Relaxed structures: Lu3O4At

In Lu3O4At, every At atom was replaced by Br or I. Each began in the structure of Lu3O4At, and the atoms and the lattice relaxed within its symmetry.

Lu3O4At (P4/mmm), relaxed in r2SCAN (VASP):
{"group": "P4/mmm", "cell": {"a": 3.895, "c": 9.246}, "sites": [["At", "1b", 0, 0, 0.5], ["Lu", "1a", 0, 0, 0], ["Lu", "2h", 0.5, 0.5, 0.2393], ["O", "4i", 0, 0.5, 0.1455]]}

Lu3O4At (P4/mmm), relaxed in SCAN (VASP):
{"group": "P4/mmm", "cell": {"a": 3.868, "c": 9.165}, "sites": [["At", "1b", 0, 0, 0.5], ["Lu", "1a", 0, 0, 0], ["Lu", "2h", 0.5, 0.5, 0.2416], ["O", "4i", 0, 0.5, 0.1464]]}

Lu3O4Br (P4/mmm), relaxed in PBEsol (VASP):
{"group": "P4/mmm", "cell": {"a": 3.814, "c": 8.781}, "sites": [["Br", "1b", 0, 0, 0.5], ["Lu", "1a", 0, 0, 0], ["Lu", "2h", 0.5, 0.5, 0.2552], ["O", "4i", 0, 0.5, 0.153]]}

Lu3O4I (P4/mmm), relaxed in PBEsol (VASP):
{"group": "P4/mmm", "cell": {"a": 3.848, "c": 8.992}, "sites": [["I", "1b", 0, 0, 0.5], ["Lu", "1a", 0, 0, 0], ["Lu", "2h", 0.5, 0.5, 0.247], ["O", "4i", 0, 0.5, 0.1489]]}

Lu3O4I (P4/mmm), relaxed in SCAN (VASP):
{"group": "P4/mmm", "cell": {"a": 3.855, "c": 9.086}, "sites": [["I", "1b", 0, 0, 0.5], ["Lu", "1a", 0, 0, 0], ["Lu", "2h", 0.5, 0.5, 0.2436], ["O", "4i", 0, 0.5, 0.1474]]}

Lu3O4I (P4/mmm), held on the lattice of Lu3O4At, relaxed in r2SCAN (VASP):
{"group": "P4/mmm", "cell": {"a": 3.894, "c": 9.246}, "sites": [["I", "1b", 0, 0, 0.5], ["Lu", "1a", 0, 0, 0], ["Lu", "2h", 0.5, 0.5, 0.2404], ["O", "4i", 0, 0.5, 0.146]]}

Lu3O4I (P4/mmm), held on the lattice of Lu3O4At, relaxed in PBEsol (VASP):
{"group": "P4/mmm", "cell": {"a": 3.865, "c": 9.11}, "sites": [["I", "1b", 0, 0, 0.5], ["Lu", "1a", 0, 0, 0], ["Lu", "2h", 0.5, 0.5, 0.2437], ["O", "4i", 0, 0.5, 0.1473]]}
